Relaxed structures from a DFT study of P on Si's site in HfSiO4 (I41/amd)

They can include metastable forms and reference structures, such as a clean host or a free molecule. Learned potentials proposed many of the starting structures, and made any amorphous part.

A periodic cell (Hf30O120PSi29, charge +1), relaxed in HSE06:
180
Lattice="9.8859 3.2953 8.9375 3.2953 -9.8859 -8.9375 -3.2953 9.8859 -8.9375" pbc="T T T"
O -0.002 1.214 -15.973
Si -0.001 0.002 -14.895
O 1.213 -3.291 -14.482
O 1.212 0.004 -13.819
Hf 3.29 -0.006 -13.406
Si -0.015 3.295 -13.402
O 3.298 -2.083 -12.991
O 3.292 2.085 -12.993
O -0.004 2.084 -12.326
O -0.005 4.508 -12.33
Si 3.295 -3.296 -11.914
Hf 0 0.005 -11.912
Si 3.298 3.294 -11.911
O 2.084 0.001 -11.501
O 4.513 0.005 -11.508
O -2.086 6.592 -11.506
O 4.529 3.295 -10.854
O 2.081 -3.293 -10.839
O 4.509 -3.298 -10.839
O 2.09 3.294 -10.833
Si 3.29 -6.593 -10.429
Si 3.3 0.001 -10.429
Hf -0.003 3.297 -10.423
Hf 6.59 3.295 -10.38
O 6.593 1.211 -10.051
O 6.593 -1.215 -10.024
O -0.01 1.215 -9.999
O 0 5.377 -10.013
O 3.288 -7.806 -9.354
O 3.289 -5.381 -9.353
O 3.301 -1.211 -9.353
O 3.302 1.215 -9.354
O 3.298 5.373 -9.355
Si 6.596 0.005 -8.954
Hf 3.295 -3.296 -8.937
Hf 3.286 3.295 -8.932
Si 0 6.59 -8.937
O 1.21 -3.29 -8.522
O 5.38 -3.301 -8.522
O 1.209 3.292 -8.519
O 5.384 3.294 -8.526
O 7.797 3.296 -8.526
O 5.376 -6.594 -7.85
O 1.214 0.003 -7.85
O 5.385 0.01 -7.876
O 7.805 0.009 -7.875
O -1.213 6.59 -7.861
O 1.213 6.59 -7.861
Hf 3.281 -6.59 -7.456
Hf 3.309 -0.001 -7.456
Hf 3.293 6.588 -7.451
Si 6.592 -3.3 -7.445
Si -0.005 3.292 -7.444
Si 6.59 3.295 -7.438
O 3.293 -4.509 -7.036
O 3.297 -2.082 -7.036
O 3.296 2.081 -7.036
O 9.885 2.086 -7.036
O 3.295 4.504 -7.036
O 6.596 -4.514 -6.366
O 6.592 -2.085 -6.373
O -0.007 2.077 -6.366
O 6.592 2.081 -6.371
O -0.002 4.504 -6.368
O 6.589 4.509 -6.371
O 0.001 8.676 -6.368
Si 3.295 -3.296 -5.96
Hf 6.595 0 -5.963
Si 3.296 3.293 -5.957
Hf 0 6.59 -5.959
Hf 6.585 6.59 -5.963
Hf 6.54 -6.592 -5.94
Hf 0.05 0 -5.94
O 4.497 -6.592 -5.542
O 2.093 0.001 -5.542
O 4.514 0 -5.549
O 8.675 0.003 -5.549
O 2.082 6.586 -5.545
O 4.506 6.587 -5.549
O 8.667 6.59 -5.549
O 2.082 -3.293 -4.884
O 4.507 -3.298 -4.884
O 8.676 -3.293 -4.881
O 2.083 3.291 -4.881
O 4.507 3.293 -4.881
O 8.673 3.297 -4.881
O 2.086 9.883 -4.881
Hf 6.584 -3.29 -4.469
Si 3.309 -0.001 -4.465
Si 9.886 0.014 -4.472
Hf 0.005 3.301 -4.468
Hf 6.59 3.295 -4.468
Si 3.295 6.576 -4.472
O 6.588 -5.382 -4.056
O 6.595 -1.213 -4.056
O 0.002 1.21 -4.056
O 6.592 1.212 -4.056
O -0.003 5.378 -4.053
O 6.588 5.378 -4.056
O 6.586 7.803 -4.056
O 9.886 -5.418 -3.479
O 3.3 -1.213 -3.392
O 9.884 -1.202 -3.395
O 3.298 1.211 -3.388
O 9.886 1.218 -3.388
O 3.295 5.372 -3.388
O 3.296 7.792 -3.395
Hf 3.295 -3.296 -2.978
Hf 9.885 -3.245 -2.997
Si 6.592 0.001 -2.98
Hf 3.295 3.29 -2.974
Si 6.588 6.59 -2.98
Hf 3.296 9.835 -2.997
O 5.381 -3.297 -2.569
O 7.808 -3.303 -2.571
O 11.963 -3.301 -2.571
O 1.211 3.294 -2.564
O 5.377 3.294 -2.566
O 7.804 3.296 -2.566
O 5.372 9.893 -2.571
O 1.205 0.001 -1.895
O 5.381 0 -1.901
O 7.804 0.001 -1.901
O 5.376 6.589 -1.901
O 7.8 6.59 -1.901
Si 6.594 -3.3 -1.493
Hf 3.297 -0.002 -1.486
Hf 9.886 0.014 -1.481
Si 6.59 3.295 -1.499
Hf 3.294 6.576 -1.481
Si 6.587 9.89 -1.493
O 9.883 -4.507 -1.114
O 3.295 -2.083 -1.076
O 9.883 -2.081 -1.087
O 3.305 2.08 -1.062
O 9.875 2.089 -1.061
O 3.305 4.501 -1.061
O 6.593 -2.086 -0.418
O 6.591 2.089 -0.411
O 6.589 4.501 -0.411
O 6.587 8.676 -0.417
O 6.587 11.103 -0.417
Si 9.88 -3.3 -0.016
Hf 0.009 0 0.006
Hf 6.591 -0.009 -0.005
Si 3.3 3.29 0.017
Si 9.881 3.3 0.017
Hf 6.59 6.599 -0.005
O 2.086 0.003 0.418
O 4.512 0.003 0.418
O 8.67 0.006 0.417
O 4.51 6.584 0.417
O 8.668 6.587 0.418
O 8.671 -3.305 1.062
O 11.091 -3.306 1.062
O 4.506 3.293 1.114
O 8.674 3.297 1.114
Hf 6.59 3.295 1.443
Si 3.299 0.003 1.493
Si 9.884 0.004 1.492
Hf 6.592 9.888 1.486
O 6.592 -1.205 1.896
O 6.591 1.234 1.917
O 6.59 5.356 1.917
O 6.589 7.795 1.896
O 9.884 -1.211 2.564
O 3.302 1.218 2.571
O 9.88 1.218 2.571
Si 6.591 0.003 2.975
Si 6.59 6.587 2.975
O 5.417 3.295 3.48
O 7.764 3.295 3.48
O 7.8 -0.003 4.056
O 7.799 6.593 4.056
Hf 9.891 -0.005 4.469
P 6.59 3.295 4.469
O 9.888 2.086 4.882
O 6.59 2.122 5.458
Si 9.882 3.296 5.964
O 8.652 3.295 7.021

A periodic cell (Hf30O120PSi29, charge -1), relaxed in HSE06:
180
Lattice="9.8859 3.2953 8.9375 3.2953 -9.8859 -8.9375 -3.2953 9.8859 -8.9375" pbc="T T T"
O 0.009 1.217 -15.97
Si 0.005 0 -14.902
O 1.206 -3.304 -14.487
O 1.214 0.006 -13.823
Hf 3.305 -0.024 -13.401
Si 0.01 3.295 -13.401
O 3.27 -2.097 -12.987
O 3.307 2.073 -12.996
O 0.008 2.084 -12.328
O 0.006 4.51 -12.33
Si 3.29 -3.307 -11.91
Hf 0.005 -0.002 -11.93
Si 3.302 3.291 -11.921
O 2.082 -0.002 -11.5
O 4.505 -0.012 -11.484
O -2.078 6.585 -11.498
O 2.077 3.304 -10.854
O 2.085 -3.296 -10.83
O 4.505 -3.3 -10.835
O 4.488 3.277 -10.828
Hf 6.588 3.415 -10.536
Si 3.299 -6.589 -10.421
Si 3.288 0.004 -10.418
Hf 0.011 3.296 -10.424
O 6.592 1.217 -10.055
O 6.59 -1.217 -9.988
O 0.008 1.215 -10.017
O 0.005 5.376 -10.007
O 3.292 -7.799 -9.343
O 3.306 -5.377 -9.342
O 3.294 -1.209 -9.342
O 3.276 1.215 -9.343
O 3.295 5.391 -9.337
Si 6.591 0.039 -8.95
Hf 3.291 -3.293 -8.93
Si 0.007 -0.001 -8.948
Hf 3.31 3.319 -8.934
Hf 9.868 3.293 -8.943
Si 0 6.59 -8.933
O 1.225 -3.277 -8.511
O 5.381 -3.304 -8.518
O 1.21 3.295 -8.526
O 5.358 3.311 -8.513
O 7.818 3.312 -8.516
O 5.382 -6.603 -7.856
O 1.208 -0.012 -7.859
O 5.379 0.025 -7.868
O 7.803 0.018 -7.868
O -1.215 6.575 -7.861
O 1.208 6.608 -7.851
Hf 3.297 0.013 -7.451
Si 6.589 3.312 -7.473
Hf 3.293 -6.591 -7.441
Si 6.594 -3.299 -7.442
Si 0.001 3.291 -7.447
Hf 3.291 6.682 -7.409
O 3.308 -4.505 -7.027
O 3.308 -2.076 -7.029
O 3.277 2.098 -7.035
O 9.893 2.079 -7.034
O 3.278 4.545 -7.024
O 6.601 -4.517 -6.372
O 6.59 -2.08 -6.377
O -0.009 2.071 -6.378
O 6.59 2.098 -6.385
O 0.002 4.503 -6.371
O 6.587 4.522 -6.38
O -0.035 8.662 -6.379
Hf 6.592 -6.6 -5.954
Si 3.305 -3.29 -5.954
Hf 6.591 0.01 -5.97
Si 3.279 3.32 -5.968
Hf -0.008 6.586 -5.955
Hf 6.591 6.604 -5.941
O 4.502 0.008 -5.553
O 8.671 0.001 -5.551
O 4.519 -6.597 -5.541
O 2.076 -0.009 -5.548
O 2.074 6.611 -5.527
O 4.505 6.608 -5.515
O 8.684 6.588 -5.535
O 2.09 -3.288 -4.882
O 4.518 -3.297 -4.879
O 8.661 -3.307 -4.892
O 2.071 3.295 -4.884
O 4.497 3.302 -4.898
O 8.674 3.301 -4.898
O 2.049 9.741 -4.853
Hf 6.608 -3.293 -4.457
Si 3.292 -0.003 -4.474
Si 9.881 -0.01 -4.465
Hf -0.021 3.288 -4.462
Hf 6.586 3.304 -4.506
Si 3.287 6.588 -4.454
O 6.596 -5.388 -4.067
O 6.582 -1.204 -4.069
O -0.006 1.199 -4.071
O 6.586 1.222 -4.068
O 0.004 5.37 -4.05
O 6.59 5.38 -4.055
O 6.616 7.797 -4.045
O 3.295 -1.215 -3.4
O 9.884 -1.202 -3.387
O 3.291 1.212 -3.404
O 9.886 1.226 -3.411
O 3.284 5.363 -3.393
O 3.288 7.764 -3.338
O 9.886 -5.31 -3.228
Hf 3.298 -3.295 -2.98
Si 6.584 0.007 -2.991
Hf 3.286 3.289 -2.996
Si 6.597 6.586 -2.972
Hf 9.883 -3.403 -2.948
Hf 3.295 9.812 -2.939
O 5.37 -3.291 -2.554
O 7.784 -3.273 -2.555
O 11.981 -3.286 -2.558
O 1.217 3.284 -2.559
O 5.369 3.321 -2.605
O 7.807 3.324 -2.605
O 5.383 9.871 -2.546
O 1.218 0.002 -1.92
O 5.366 -0.001 -1.924
O 7.798 0.007 -1.92
O 5.38 6.593 -1.9
O 7.809 6.592 -1.899
Si 6.582 -3.291 -1.475
Hf 3.29 -0.004 -1.491
Hf 9.88 -0.015 -1.508
Si 6.588 3.319 -1.549
Hf 3.292 6.574 -1.474
Si 6.6 9.886 -1.481
O 3.284 -2.087 -1.077
O 3.301 2.08 -1.081
O 9.881 2.085 -1.087
O 3.287 4.502 -1.078
O 9.872 -4.477 -0.952
O 9.892 -2.051 -1.041
O 6.586 2.109 -0.492
O 6.589 4.527 -0.459
O 6.579 -2.078 -0.394
O 6.595 8.672 -0.405
O 6.607 11.093 -0.405
Hf 6.59 -0.004 -0.008
Si 3.287 3.29 -0.005
Hf 6.594 6.608 0.006
Si 9.88 -3.234 0.052
O 2.072 0.008 0.411
O 4.487 -0.02 0.39
O 8.687 -0.007 0.395
O 4.51 6.58 0.416
O 8.672 6.588 0.417
O 8.667 -3.224 1.127
O 11.102 -3.249 1.116
O 4.506 3.315 1.063
O 8.674 3.317 1.059
Hf 6.591 3.323 1.367
Si 3.289 -0.012 1.482
Si 9.885 0 1.485
Hf 6.59 9.881 1.499
O 6.586 1.219 1.701
O 6.585 -1.116 1.941
O 6.59 5.361 1.89
O 6.584 7.784 1.91
O 9.916 -1.204 2.572
O 3.323 1.203 2.56
O 9.854 1.213 2.562
Si 6.589 0.2 3.036
Hf 9.885 3.287 2.98
Si 6.588 6.561 2.99
O 5.415 3.171 3.389
O 7.766 3.17 3.388
P 6.59 2.301 3.995
O 7.812 6.578 4.043
O 7.834 -0.144 4.086
Hf 9.878 -0.017 4.473
O 9.875 2.072 4.878
O 6.59 2.082 5.537
Si 9.879 3.289 5.952
O 8.692 3.273 7.044

A periodic cell (Hf30O120PSi29, charge +1), relaxed in DD-r2SCAN (26.9% exact exchange):
180
Lattice="9.8282 3.2761 8.9057 3.2761 -9.8282 -8.9057 -3.2761 9.8282 -8.9057" pbc="T T T"
O -0.002 1.208 -15.912
Si -0.001 0.002 -14.841
O 1.207 -3.272 -14.427
O 1.207 0.004 -13.774
Hf 3.271 -0.006 -13.358
Si -0.014 3.276 -13.355
O 3.278 -2.069 -12.94
O 3.274 2.071 -12.943
O -0.004 2.07 -12.286
O -0.005 4.484 -12.29
Si 3.276 -3.276 -11.872
Hf 0 0.005 -11.869
Si 3.279 3.275 -11.869
O 2.07 0.001 -11.456
O 4.489 0.006 -11.463
O -2.073 6.554 -11.461
O 2.067 -3.274 -10.804
O 4.484 -3.278 -10.804
O 2.076 3.274 -10.799
O 4.505 3.276 -10.82
Si 3.271 -6.554 -10.392
Si 3.28 0.002 -10.392
Hf -0.003 3.278 -10.386
Hf 6.552 3.276 -10.343
O 6.555 -1.209 -9.984
O -0.01 1.21 -9.96
O 6.554 1.206 -10.011
O 0 5.344 -9.973
O 3.269 -7.762 -9.325
O 3.27 -5.347 -9.323
O 3.281 -1.205 -9.323
O 3.282 1.21 -9.325
O 3.279 5.34 -9.325
Hf 3.276 -3.276 -8.905
Si 6.557 0.004 -8.921
Hf 3.267 3.276 -8.899
Si -0.001 6.552 -8.905
O 1.204 -3.271 -8.487
O 5.347 -3.282 -8.487
O 1.203 3.273 -8.485
O 5.35 3.275 -8.492
O 7.753 3.277 -8.492
O 5.351 0.01 -7.852
O 7.761 0.01 -7.851
O 5.343 -6.555 -7.826
O 1.208 0.003 -7.826
O -1.208 6.552 -7.837
O 1.207 6.552 -7.837
Hf 3.262 -6.552 -7.429
Si 6.554 -3.281 -7.419
Hf 3.289 -0.001 -7.429
Si -0.005 3.273 -7.418
Si 6.552 3.276 -7.412
Hf 3.274 6.55 -7.424
O 3.274 -4.485 -7.006
O 3.278 -2.068 -7.006
O 3.277 2.068 -7.006
O 9.827 2.072 -7.007
O 3.276 4.48 -7.007
O 6.553 -2.071 -6.355
O 6.553 2.068 -6.352
O 6.55 4.484 -6.352
O 6.558 -4.489 -6.348
O -0.009 2.063 -6.348
O -0.002 4.48 -6.35
O 0.001 8.624 -6.35
Hf 6.504 -6.553 -5.919
Si 3.276 -3.276 -5.939
Hf 0.047 0.001 -5.919
Hf 6.556 0 -5.941
Si 3.276 3.274 -5.936
Hf -0.001 6.552 -5.937
Hf 6.547 6.552 -5.941
O 4.473 -6.554 -5.518
O 2.078 0.001 -5.518
O 4.488 0 -5.525
O 8.622 0.003 -5.525
O 2.068 6.548 -5.521
O 4.481 6.549 -5.525
O 8.615 6.552 -5.525
O 2.068 -3.273 -4.871
O 4.483 -3.279 -4.871
O 8.623 -3.275 -4.868
O 2.068 3.272 -4.868
O 4.483 3.274 -4.867
O 8.621 3.278 -4.867
O 2.072 9.827 -4.868
Hf 6.546 -3.271 -4.453
Si 9.828 0.014 -4.456
Hf 0.004 3.282 -4.452
Hf 6.552 3.276 -4.452
Si 3.275 6.538 -4.456
Si 3.289 0 -4.449
O 6.55 -5.349 -4.037
O 6.556 -1.207 -4.037
O 0.001 1.205 -4.037
O 6.553 1.207 -4.037
O -0.003 5.345 -4.034
O 6.55 5.345 -4.037
O 6.547 7.759 -4.037
O 9.828 -5.384 -3.471
O 3.28 -1.208 -3.384
O 9.826 -1.198 -3.387
O 3.279 1.205 -3.38
O 9.828 1.213 -3.379
O 3.276 5.339 -3.379
O 3.277 7.75 -3.387
Hf 3.276 -3.276 -2.967
Hf 9.827 -3.229 -2.986
Si 6.554 0.001 -2.969
Hf 3.275 3.271 -2.963
Si 6.55 6.551 -2.969
Hf 3.276 9.781 -2.986
O 5.348 -3.278 -2.555
O 7.764 -3.284 -2.557
O 11.891 -3.282 -2.557
O 1.205 3.274 -2.55
O 5.343 3.275 -2.553
O 7.76 3.277 -2.553
O 5.339 9.836 -2.557
O 1.199 0.001 -1.893
O 5.347 0 -1.898
O 7.76 0.001 -1.899
O 5.343 6.551 -1.899
O 7.756 6.552 -1.898
Si 6.555 -3.281 -1.487
Hf 3.278 -0.002 -1.481
Hf 9.828 0.013 -1.476
Si 6.552 3.276 -1.493
Hf 3.275 6.539 -1.476
Si 6.549 9.833 -1.487
O 9.826 -4.482 -1.106
O 3.276 -2.069 -1.068
O 9.825 -2.067 -1.079
O 3.285 2.066 -1.054
O 9.818 2.075 -1.053
O 3.286 4.476 -1.053
O 6.555 -2.072 -0.42
O 6.553 2.075 -0.413
O 6.551 4.477 -0.413
O 6.548 8.624 -0.42
O 6.549 11.04 -0.42
Si 9.823 -3.281 -0.016
Hf 0.008 0 0.006
Hf 6.552 -0.009 -0.005
Si 3.28 3.271 0.017
Si 9.823 3.281 0.017
Hf 6.551 6.561 -0.005
O 2.072 0.003 0.421
O 4.488 0.003 0.42
O 8.618 0.007 0.42
O 4.486 6.545 0.42
O 8.616 6.549 0.42
O 8.618 -3.286 1.055
O 11.028 -3.286 1.054
O 4.481 3.274 1.106
O 8.622 3.278 1.106
Hf 6.552 3.276 1.438
Si 3.28 0.003 1.488
Si 9.826 0.004 1.487
Hf 6.553 9.83 1.482
O 6.553 -1.199 1.894
O 6.552 1.229 1.915
O 6.551 5.323 1.915
O 6.55 7.751 1.894
O 9.826 -1.206 2.551
O 3.284 1.212 2.558
O 9.822 1.213 2.558
Si 6.552 0.003 2.964
Si 6.551 6.549 2.964
O 5.383 3.276 3.471
O 7.72 3.276 3.471
O 7.756 -0.001 4.038
O 7.755 6.554 4.038
Hf 9.833 -0.005 4.453
P 6.552 3.276 4.453
O 9.829 2.073 4.868
O 6.551 2.108 5.435
Si 9.824 3.277 5.942
O 8.599 3.276 6.991

A periodic cell (Hf30O120PSi29, charge -1), relaxed in DD-r2SCAN (26.9% exact exchange):
180
Lattice="9.8282 3.2761 8.9057 3.2761 -9.8282 -8.9057 -3.2761 9.8282 -8.9057" pbc="T T T"
O 0.009 1.205 -15.909
Si 0.006 -0.006 -14.849
O 1.201 -3.293 -14.431
O 1.209 0.001 -13.777
Hf 3.286 -0.03 -13.353
Si 0.01 3.27 -13.354
O 3.251 -2.089 -12.936
O 3.29 2.053 -12.946
O 0.008 2.064 -12.288
O 0.005 4.479 -12.29
Si 3.271 -3.293 -11.867
Hf 0.005 -0.009 -11.887
Si 3.284 3.266 -11.878
O 2.069 -0.008 -11.455
O -2.064 6.54 -11.453
O 4.481 -0.017 -11.438
O 2.071 -3.284 -10.794
O 4.481 -3.286 -10.8
O 4.462 3.25 -10.791
O 2.064 3.278 -10.82
Hf 6.55 3.384 -10.498
Si 3.279 -6.556 -10.384
Si 3.269 -0.002 -10.38
Hf 0.011 3.27 -10.387
O 0.008 1.202 -9.977
O 6.554 1.208 -10.014
O 0.006 5.337 -9.967
O 6.553 -1.216 -9.949
O 3.273 -7.761 -9.314
O 3.288 -5.35 -9.313
O 3.275 -1.21 -9.313
O 3.256 1.204 -9.313
O 3.276 5.352 -9.309
Hf 3.273 -3.28 -8.898
Si 0.008 -0.008 -8.916
Si 6.553 0.034 -8.918
Hf 3.29 3.293 -8.903
Hf 9.812 3.267 -8.911
Si 0.001 6.546 -8.901
O 1.22 -3.263 -8.476
O 5.348 -3.291 -8.484
O 1.205 3.27 -8.491
O 5.326 3.284 -8.479
O 7.774 3.285 -8.481
O 5.349 -6.57 -7.831
O 1.203 -0.019 -7.834
O 5.346 0.02 -7.844
O 7.759 0.013 -7.844
O -1.209 6.53 -7.837
O 1.203 6.564 -7.827
Hf 3.274 -6.559 -7.415
Si 6.556 -3.285 -7.415
Hf 3.278 0.008 -7.424
Si 0.001 3.266 -7.42
Si 6.551 3.286 -7.446
Hf 3.272 6.638 -7.382
O 3.289 -4.487 -6.997
O 3.29 -2.068 -7
O 3.257 2.079 -7.006
O 9.836 2.059 -7.005
O 3.259 4.515 -6.995
O 6.562 -4.498 -6.353
O 6.551 -2.072 -6.359
O -0.008 2.052 -6.359
O 6.552 2.077 -6.366
O 0.003 4.472 -6.352
O 6.55 4.491 -6.362
O -0.036 8.604 -6.36
Hf 6.555 -6.566 -5.931
Si 3.286 -3.277 -5.932
Hf 6.553 0.004 -5.948
Si 3.261 3.296 -5.947
Hf -0.007 6.542 -5.933
Hf 6.553 6.559 -5.92
O 4.495 -6.565 -5.517
O 2.062 -0.015 -5.523
O 4.478 0.003 -5.529
O 8.619 -0.006 -5.526
O 8.632 6.543 -5.512
O 2.061 6.567 -5.502
O 4.481 6.564 -5.491
O 2.076 -3.274 -4.869
O 4.494 -3.284 -4.865
O 8.609 -3.292 -4.878
O 2.058 3.27 -4.87
O 4.473 3.277 -4.885
O 8.622 3.275 -4.885
O 2.037 9.676 -4.838
Si 3.274 -0.008 -4.458
Hf 6.548 3.278 -4.489
Hf 6.569 -3.28 -4.44
Si 9.824 -0.018 -4.449
Hf -0.019 3.263 -4.445
Si 3.268 6.544 -4.438
O 6.543 -1.204 -4.051
O -0.005 1.187 -4.051
O 6.557 -5.361 -4.048
O 6.548 1.211 -4.049
O 0.005 5.332 -4.032
O 6.552 5.341 -4.036
O 6.578 7.747 -4.026
O 3.277 -1.216 -3.392
O 9.827 -1.206 -3.379
O 3.273 1.2 -3.395
O 9.829 1.211 -3.402
O 3.265 5.325 -3.385
O 3.27 7.714 -3.329
O 9.828 -5.289 -3.225
Hf 3.279 -3.282 -2.969
Si 6.546 0.001 -2.98
Hf 3.267 3.264 -2.985
Si 6.559 6.541 -2.961
Hf 9.825 -3.388 -2.94
Hf 3.277 9.748 -2.93
O 5.337 3.296 -2.592
O 7.763 3.299 -2.592
O 5.337 -3.277 -2.541
O 7.741 -3.258 -2.543
O 11.91 -3.272 -2.545
O 1.212 3.259 -2.545
O 5.35 9.808 -2.532
O 1.213 -0.005 -1.917
O 5.334 -0.007 -1.921
O 7.754 0 -1.917
O 5.348 6.549 -1.898
O 7.765 6.547 -1.895
Si 6.545 -3.276 -1.469
Hf 3.272 -0.01 -1.485
Hf 9.823 -0.022 -1.502
Si 6.55 3.294 -1.544
Hf 3.274 6.531 -1.469
Si 6.562 9.822 -1.476
O 3.265 -2.079 -1.069
O 3.283 2.061 -1.073
O 9.823 2.065 -1.079
O 3.268 4.471 -1.07
O 9.836 -2.045 -1.035
O 9.814 -4.461 -0.949
O 6.548 2.088 -0.495
O 6.551 4.495 -0.46
O 6.541 -2.07 -0.396
O 6.557 8.614 -0.408
O 6.571 11.024 -0.407
Si 9.823 -3.224 0.049
Hf 6.552 -0.009 -0.007
Si 3.269 3.265 -0.005
Hf 6.556 6.563 0.006
O 2.059 0.003 0.414
O 4.463 -0.026 0.393
O 8.635 -0.014 0.397
O 4.485 6.536 0.419
O 8.62 6.543 0.42
O 8.615 -3.213 1.117
O 11.039 -3.239 1.106
O 4.482 3.29 1.056
O 8.623 3.291 1.052
Hf 6.553 3.298 1.362
Si 3.271 -0.017 1.477
Si 9.827 -0.007 1.48
Hf 6.552 9.817 1.494
O 6.549 1.208 1.698
O 6.547 -1.115 1.939
O 6.552 5.322 1.887
O 6.546 7.734 1.906
O 3.307 1.192 2.547
O 9.794 1.202 2.55
O 9.86 -1.205 2.559
Si 6.551 0.197 3.026
Hf 9.827 3.263 2.971
Si 6.55 6.516 2.98
O 7.723 3.15 3.382
O 5.382 3.15 3.384
P 6.552 2.29 3.987
O 7.769 6.535 4.025
O 7.79 -0.151 4.069
Hf 9.821 -0.023 4.457
O 9.816 2.052 4.865
O 6.552 2.063 5.518
Si 9.821 3.264 5.931
O 8.641 3.246 7.017

A periodic cell (Hf30O120PSi29, charge +1), relaxed in r2SCAN:
180
Lattice="9.8719 3.2906 8.956 3.2906 -9.8719 -8.956 -3.2906 9.8719 -8.956" pbc="T T T"
O -0.002 1.216 -16.004
Si -0.001 0.002 -14.925
O 1.215 -3.286 -14.51
O 1.214 0.004 -13.85
Hf 3.285 -0.006 -13.433
Si -0.014 3.291 -13.43
O 3.293 -2.076 -13.015
O 3.288 2.078 -13.018
O -0.003 2.077 -12.353
O -0.005 4.506 -12.357
Si 3.29 -3.291 -11.939
Hf 0 0.005 -11.936
Si 3.293 3.29 -11.936
O 2.077 0.001 -11.523
O 4.511 0.006 -11.53
O -2.08 6.583 -11.528
O 2.074 -3.289 -10.863
O 4.506 -3.293 -10.863
O 2.083 3.289 -10.857
O 4.526 3.29 -10.879
Si 3.285 -6.583 -10.451
Si 3.295 0.002 -10.451
Hf -0.003 3.292 -10.445
Hf 6.581 3.291 -10.402
O 6.583 1.213 -10.069
O 6.584 -1.217 -10.043
O -0.01 1.217 -10.018
O 0 5.366 -10.032
O 3.284 -7.799 -9.375
O 3.284 -5.369 -9.374
O 3.296 -1.213 -9.374
O 3.297 1.217 -9.375
O 3.293 5.362 -9.376
Hf 3.29 -3.291 -8.956
Si 6.586 0.004 -8.972
Hf 3.281 3.29 -8.95
Si -0.001 6.581 -8.956
O 1.212 -3.285 -8.537
O 5.368 -3.297 -8.537
O 1.211 3.287 -8.534
O 5.372 3.289 -8.542
O 7.789 3.292 -8.542
O 5.364 -6.584 -7.868
O 1.216 0.003 -7.868
O 5.373 0.01 -7.894
O 7.798 0.009 -7.893
O -1.216 6.581 -7.88
O 1.215 6.581 -7.88
Hf 3.276 -6.581 -7.471
Si 6.583 -3.295 -7.461
Hf 3.304 -0.001 -7.471
Si -0.005 3.287 -7.459
Si 6.581 3.291 -7.454
Hf 3.288 6.579 -7.466
O 3.288 -4.507 -7.048
O 3.292 -2.075 -7.048
O 3.291 2.075 -7.048
O 9.871 2.079 -7.048
O 3.291 4.502 -7.048
O 6.587 -4.511 -6.382
O 6.582 -2.078 -6.388
O -0.009 2.071 -6.381
O 6.582 2.075 -6.386
O -0.002 4.502 -6.384
O 6.579 4.506 -6.386
O 0.001 8.66 -6.384
Hf 6.532 -6.582 -5.952
Si 3.29 -3.291 -5.973
Hf 0.048 0.001 -5.952
Hf 6.585 0 -5.975
Si 3.291 3.289 -5.969
Hf -0.001 6.581 -5.971
Hf 6.576 6.581 -5.975
O 4.495 -6.583 -5.551
O 2.085 0.001 -5.551
O 4.51 0 -5.559
O 8.658 0.003 -5.558
O 2.075 6.577 -5.554
O 4.503 6.578 -5.558
O 8.651 6.581 -5.559
O 2.075 -3.288 -4.896
O 4.505 -3.294 -4.896
O 8.659 -3.289 -4.894
O 2.075 3.286 -4.894
O 4.504 3.289 -4.893
O 8.657 3.292 -4.893
O 2.079 9.869 -4.893
Hf 6.575 -3.286 -4.478
Si 3.304 0 -4.474
Si 9.872 0.014 -4.481
Hf 0.004 3.296 -4.477
Hf 6.581 3.291 -4.478
Si 3.29 6.567 -4.481
O 6.578 -5.37 -4.062
O 6.585 -1.215 -4.062
O 0.002 1.212 -4.062
O 6.582 1.214 -4.062
O -0.003 5.367 -4.059
O 6.579 5.367 -4.062
O 6.577 7.796 -4.062
O 9.871 -5.405 -3.486
O 3.294 -1.215 -3.401
O 9.87 -1.205 -3.404
O 3.293 1.213 -3.397
O 9.871 1.22 -3.397
O 3.29 5.361 -3.397
O 3.291 7.786 -3.404
Hf 3.29 -3.291 -2.984
Hf 9.871 -3.242 -3.003
Si 6.583 0.001 -2.986
Hf 3.29 3.286 -2.98
Si 6.579 6.58 -2.986
Hf 3.291 9.823 -3.003
O 5.369 -3.293 -2.572
O 7.801 -3.299 -2.574
O 11.941 -3.297 -2.574
O 1.212 3.289 -2.567
O 5.365 3.289 -2.569
O 7.797 3.292 -2.569
O 5.361 9.88 -2.574
O 1.207 0.001 -1.901
O 5.369 0 -1.907
O 7.797 0.001 -1.907
O 5.365 6.58 -1.907
O 7.793 6.581 -1.907
Si 6.584 -3.295 -1.496
Hf 3.292 -0.002 -1.489
Hf 9.872 0.014 -1.484
Si 6.581 3.291 -1.501
Hf 3.29 6.567 -1.484
Si 6.578 9.876 -1.496
O 9.869 -4.504 -1.113
O 3.29 -2.076 -1.076
O 9.868 -2.074 -1.087
O 3.299 2.073 -1.062
O 9.861 2.083 -1.061
O 3.3 4.498 -1.061
O 6.584 -2.079 -0.421
O 6.582 2.082 -0.414
O 6.58 4.499 -0.414
O 6.577 8.66 -0.421
O 6.578 11.091 -0.42
Si 9.866 -3.295 -0.016
Hf 0.008 0 0.006
Hf 6.581 -0.009 -0.005
Si 3.294 3.285 0.017
Si 9.867 3.296 0.017
Hf 6.58 6.59 -0.005
O 2.079 0.003 0.422
O 4.509 0.003 0.421
O 8.654 0.006 0.42
O 4.507 6.575 0.42
O 8.652 6.578 0.421
O 8.654 -3.3 1.063
O 11.079 -3.301 1.062
O 4.503 3.288 1.114
O 8.658 3.293 1.114
Hf 6.581 3.291 1.447
Si 3.295 0.003 1.497
Si 9.87 0.005 1.496
Hf 6.582 9.874 1.49
O 6.582 -1.207 1.902
O 6.581 1.236 1.924
O 6.58 5.345 1.924
O 6.579 7.788 1.902
O 9.87 -1.213 2.568
O 3.298 1.22 2.575
O 9.865 1.22 2.574
Si 6.581 0.003 2.981
Si 6.58 6.578 2.981
O 5.404 3.291 3.487
O 7.757 3.29 3.487
O 7.793 -0.002 4.062
O 7.792 6.584 4.063
Hf 9.877 -0.005 4.478
P 6.581 3.29 4.478
O 9.874 2.08 4.894
O 6.581 2.114 5.47
Si 9.868 3.291 5.976
O 8.635 3.291 7.033
